Relaxed structures from a DFT study of COOH adsorbed on Al/Ni-terminated NiAl(110)

They can include metastable forms and reference structures, such as a clean host or a free molecule. Learned potentials proposed many of the starting structures, and made any amorphous part.

A slab (Al32CHNi32O2), relaxed in rev-vdW-DF2 with the first 32 atoms held:
68
Lattice="9.9787 0 0 -3.3262 9.408 0 0 0 22.5" pbc="T T F"
Ni 0 0 6
Al 2.495 0 6
Ni 4.989 0 6
Al 7.484 0 6
Al -0.832 2.352 6
Ni 1.663 2.352 6
Al 4.158 2.352 6
Ni 6.652 2.352 6
Ni -1.663 4.704 6
Al 0.832 4.704 6
Ni 3.326 4.704 6
Al 5.821 4.704 6
Al -2.495 7.056 6
Ni 0 7.056 6
Al 2.495 7.056 6
Ni 4.989 7.056 6
Al 0.832 1.176 8.037
Ni 3.326 1.176 8.037
Al 5.821 1.176 8.037
Ni 8.316 1.176 8.037
Ni 0 3.528 8.037
Al 2.495 3.528 8.037
Ni 4.989 3.528 8.037
Al 7.484 3.528 8.037
Al -0.832 5.88 8.037
Ni 1.663 5.88 8.037
Al 4.158 5.88 8.037
Ni 6.653 5.88 8.037
Ni -1.663 8.232 8.037
Al 0.832 8.232 8.037
Ni 3.326 8.232 8.037
Al 5.821 8.232 8.037
Ni 0.003 0.008 10.022
Ni 1.669 2.344 10.027
Al -0.817 2.373 10.029
Al 0.831 4.695 10.047
Ni 3.32 4.695 10.018
Al 5.825 4.711 10.04
Ni 8.31 4.713 10.025
Ni -0.01 7.035 10.018
Al 7.473 7.058 10.049
Al -0.828 9.397 10.037
Ni 5.017 0.018 10.108
Ni 6.66 2.336 10.074
Al 4.159 2.353 10.051
Al 2.487 7.058 10.07
Ni 4.957 7.075 10.072
Al 4.15 9.403 10.098
Ni 3.316 1.153 11.944
Ni 8.397 1.255 11.927
Ni 0.015 3.533 11.981
Ni 4.996 3.551 11.956
Ni 1.643 5.827 11.974
Ni 6.655 5.885 11.976
Ni -1.662 8.223 11.973
Al 4.16 5.832 12.122
Al 0.808 8.192 12.097
Ni 3.371 8.157 12.123
Al 5.855 8.243 12.132
Al 0.854 1.174 12.173
Al 2.508 3.504 12.168
Al 7.497 3.558 12.16
Al -0.835 5.873 12.172
Al 5.789 1.264 12.274
C 3.154 8.858 13.866
O 6.094 0.661 14.039
H 3.608 7.291 14.799
O 3.353 8.21 15.016

A slab (Al32CHNi32O2), relaxed in rev-vdW-DF2 with the first 32 atoms held:
68
Lattice="9.9787 0 0 -3.3262 9.408 0 0 0 22.5" pbc="T T F"
Ni 0 0 6
Al 2.495 0 6
Ni 4.989 0 6
Al 7.484 0 6
Al -0.832 2.352 6
Ni 1.663 2.352 6
Al 4.158 2.352 6
Ni 6.652 2.352 6
Ni -1.663 4.704 6
Al 0.832 4.704 6
Ni 3.326 4.704 6
Al 5.821 4.704 6
Al -2.495 7.056 6
Ni 0 7.056 6
Al 2.495 7.056 6
Ni 4.989 7.056 6
Al 0.832 1.176 8.037
Ni 3.326 1.176 8.037
Al 5.821 1.176 8.037
Ni 8.316 1.176 8.037
Ni 0 3.528 8.037
Al 2.495 3.528 8.037
Ni 4.989 3.528 8.037
Al 7.484 3.528 8.037
Al -0.832 5.88 8.037
Ni 1.663 5.88 8.037
Al 4.158 5.88 8.037
Ni 6.653 5.88 8.037
Ni -1.663 8.232 8.037
Al 0.832 8.232 8.037
Ni 3.326 8.232 8.037
Al 5.821 8.232 8.037
Ni 0.001 0.001 10.018
Al -0.832 2.358 10.045
Ni 1.646 2.361 10.009
Ni 6.654 2.354 10.041
Ni -1.662 4.705 10.032
Al 0.827 4.7 10.044
Ni 3.327 4.705 10.018
Al 5.827 4.706 10.045
Ni 5.003 7.043 10.009
Al 2.492 7.054 10.048
Al 7.481 7.05 10.043
Al -0.833 9.405 10.048
Al 7.484 0.003 10.054
Al 4.16 2.353 10.054
Ni 0.002 7.058 10.052
Ni 4.991 0.002 10.162
Ni 3.272 1.2 11.928
Ni 3.367 8.189 11.928
Ni 8.331 1.194 11.959
Ni 0 3.53 11.973
Ni 5.001 3.549 11.958
Ni 1.659 5.85 11.956
Ni 6.654 5.881 11.974
Ni -1.69 8.218 11.956
Al 2.498 3.527 12.148
Al 5.819 8.235 12.149
Al 0.823 1.177 12.153
Al 7.489 3.536 12.171
Al -0.836 5.873 12.173
Al 4.161 5.872 12.153
Al 5.85 1.217 12.292
Al 0.804 8.193 12.261
O 5.439 0.643 14.089
C 1.37 9.006 14.07
O 1.015 8.519 15.252
H 1.41 9.084 15.958
